Relaxed crystal structures

ZnTi2VN2 (P63/mmc), relaxed in r2SCAN:
{"group": "P6_3/mmc", "cell": {"a": 3.024, "c": 17.753}, "sites": [["Zn", "2b", 0, 0, 0.25], ["V", "2a", 0, 0, 0], ["Ti", "4f", "1/3", "2/3", 0.1263], ["N", "4f", "1/3", "2/3", 0.5687]]}

ZnTi2VN2 (P63/mmc), relaxed in PBEsol:
{"group": "P6_3/mmc", "cell": {"a": 2.981, "c": 17.634}, "sites": [["Zn", "2b", 0, 0, 0.25], ["V", "2a", 0, 0, 0], ["Ti", "4f", "1/3", "2/3", 0.1255], ["N", "4f", "1/3", "2/3", 0.5676]]}

Ti2NbSnN (Cmcm), relaxed in r2SCAN:
{"group": "Cmcm", "cell": {"a": 3.134, "b": 11.207, "c": 8.677}, "sites": [["Ti", "8f", 0, 0.3816, 0.028], ["Nb", "4c", 0, 0.0279, 0.25], ["Sn", "4c", 0, 0.749, 0.25], ["N", "4a", 0, 0, 0]]}

ZrTi2SnN (Cmcm), relaxed in r2SCAN:
{"group": "Cmcm", "cell": {"a": 3.187, "b": 11.249, "c": 8.971}, "sites": [["Ti", "8f", 0, 0.3814, 0.0261], ["Zr", "4c", 0, 0.0309, 0.25], ["Sn", "4c", 0, 0.7549, 0.25], ["N", "4a", 0, 0, 0]]}
